Relaxed structures from a DFT study of a free-standing (101) film of 8 cation layers cut from polar orthorhombic (Pca21) ZrO2; polar axis c, with 1 H2O taken up on each face per 37 Å² cell

They can include metastable forms, forms that only their symmetry keeps from distorting, and reference structures, such as a clean host or a free molecule. Many lattices were held, and may come from another functional. Learned potentials proposed many of the starting structures, and made any amorphous part.

A film (4 H, 34 O and 16 Zr atoms), relaxed in r2SCAN+rVV10:
54
Lattice="5.0622 0 0 0 7.3253 0 0 0 31.7" pbc="T T F"
H 0.62 1.078 6.976
O 0.739 0.342 7.575
H 2.974 2.389 8.692
O 4.557 2.962 9.229
O 2.228 2.144 9.284
Zr 1.3 0.073 9.431
O 2.367 5.662 9.379
Zr 0.973 4.101 9.8
O 5.001 5.908 9.87
O 0.347 1.077 11.032
Zr 3.707 2.157 11.019
O 2.7 0.228 11.145
O 2.403 3.893 11.26
Zr 3.574 5.654 11.292
O 4.939 3.918 11.639
Zr 1.317 0.335 12.93
O 2.75 2.081 12.936
O 4.708 6.493 12.852
O 2.308 5.655 13.067
Zr 1.376 3.707 13.224
O 0.274 1.993 13.665
O 2.331 0.257 14.742
O 0.244 4.561 14.718
Zr 3.693 5.789 14.769
O 2.659 3.73 14.923
Zr 3.708 1.856 15.01
O 4.771 0.078 15.506
O 4.781 2.646 16.588
Zr 1.328 3.874 16.644
O 2.67 5.709 16.558
O 2.389 1.82 16.76
Zr 1.317 0.005 16.862
O 0.263 5.51 17.37
O 2.419 3.792 18.35
O 0.271 0.766 18.466
Zr 3.689 1.991 18.507
O 2.669 7.258 18.598
Zr 3.707 5.401 18.656
O 4.779 3.607 19.266
Zr 1.364 0.064 20.329
O 2.606 1.878 20.262
O 4.7 6.205 20.308
O 2.281 5.371 20.37
Zr 1.263 3.519 20.739
O 0.237 1.65 21.212
Zr 3.686 5.449 22.002
O 2.405 7.309 22.105
O 2.791 3.546 22.24
O 0.243 4.345 22.181
Zr 3.658 1.622 22.402
O 4.617 6.969 23.108
H 0.468 6.942 23.413
O 3.983 2.03 24.29
H 3.817 2.868 24.724

A film (4 H, 34 O and 16 Zr atoms), relaxed in r2SCAN+rVV10:
54
Lattice="5.0622 0 0 0 7.3253 0 0 0 31.4" pbc="T T F"
H 4.87 0.093 7.01
O 0.319 0.654 7.597
H 4.643 2.233 8.222
O 4.58 2.936 8.899
O 2.373 5.773 9.058
Zr 1.224 0.095 9.316
O 2.102 2.069 9.455
Zr 1.191 4.068 9.519
O 5.01 5.72 9.531
O 4.954 0.633 10.814
Zr 3.613 2.17 10.858
O 2.531 4.14 11.048
Zr 3.74 5.833 11.07
O 2.452 0.109 11.185
O 0.017 3.723 11.259
O 2.629 2.237 12.696
O 5.014 6.013 12.668
Zr 1.268 0.28 12.935
Zr 1.303 3.85 12.954
O 2.474 5.607 13.118
O 0.156 1.957 13.229
O 2.559 0.415 14.532
O 0.005 4.132 14.556
Zr 3.818 2.061 14.729
Zr 3.795 5.733 14.692
O 0.025 0.013 14.91
O 2.523 3.681 14.868
O 0.022 2.219 16.379
O 2.59 5.877 16.366
Zr 1.309 0.172 16.525
Zr 1.3 3.844 16.56
O 2.574 1.794 16.679
O 0.084 5.502 16.793
O 2.747 3.917 17.996
O 0.125 0.361 18.2
Zr 3.815 1.985 18.334
Zr 3.818 5.617 18.366
O 2.672 0.025 18.506
O 0.095 3.612 18.61
O 2.44 2.151 19.961
Zr 1.346 0.098 20.079
O 2.31 5.394 20.108
O 4.863 5.927 20.232
Zr 1.12 3.724 20.386
O 4.999 1.579 20.521
O 2.582 0.15 21.719
O 4.769 3.794 21.768
Zr 3.558 2.047 21.934
Zr 3.543 5.449 21.882
O 2.342 3.706 22.163
O 4.433 6.192 23.434
O 4.277 1.586 23.728
H 4.443 7.095 23.803
H 4.729 2.113 24.39

A film (4 H, 34 O and 16 Zr atoms), relaxed in r2SCAN+rVV10:
54
Lattice="5.0622 0 0 0 7.3253 0 0 0 31.5" pbc="T T F"
H 2.188 3.826 6.998
H 1.887 6.164 7.576
O 1.736 4.35 7.661
O 1.878 7.069 7.94
O 4.86 2.223 9.22
Zr 0.999 0.484 9.498
Zr 1.014 3.883 9.455
O 2.226 2.139 9.609
O 0.041 5.782 9.665
O 2.455 4.349 10.873
Zr 3.637 2.205 10.995
O 2.326 0.007 11.142
O 4.834 0.538 11.283
Zr 3.87 5.83 11.306
O 4.959 3.774 11.421
O 2.628 2.315 12.775
O 0.146 5.895 12.867
Zr 1.279 0.313 13.007
Zr 1.278 3.946 13.055
O 2.654 5.585 13.181
O 0.222 2.019 13.398
O 2.597 0.433 14.599
O 0.027 4.138 14.715
Zr 3.821 2.102 14.826
Zr 3.828 5.753 14.862
O 0.048 0.042 15.003
O 2.534 3.73 14.984
O 0.005 2.234 16.506
O 2.576 5.919 16.488
Zr 1.298 0.214 16.632
Zr 1.289 3.862 16.662
O 2.561 1.825 16.774
O 0.062 5.529 16.893
O 2.749 3.942 18.095
O 0.123 0.379 18.311
Zr 3.809 2.016 18.435
Zr 3.809 5.646 18.485
O 2.675 0.065 18.621
O 0.093 3.646 18.718
O 2.432 2.185 20.07
Zr 1.341 0.13 20.186
O 2.306 5.422 20.21
O 4.859 5.954 20.348
Zr 1.11 3.753 20.495
O 4.991 1.61 20.623
O 2.576 0.177 21.827
O 4.762 3.821 21.88
Zr 3.549 2.076 22.038
Zr 3.535 5.476 21.993
O 2.334 3.737 22.27
O 4.416 6.215 23.551
O 4.26 1.609 23.835
H 4.423 7.119 23.917
H 4.709 2.131 24.502
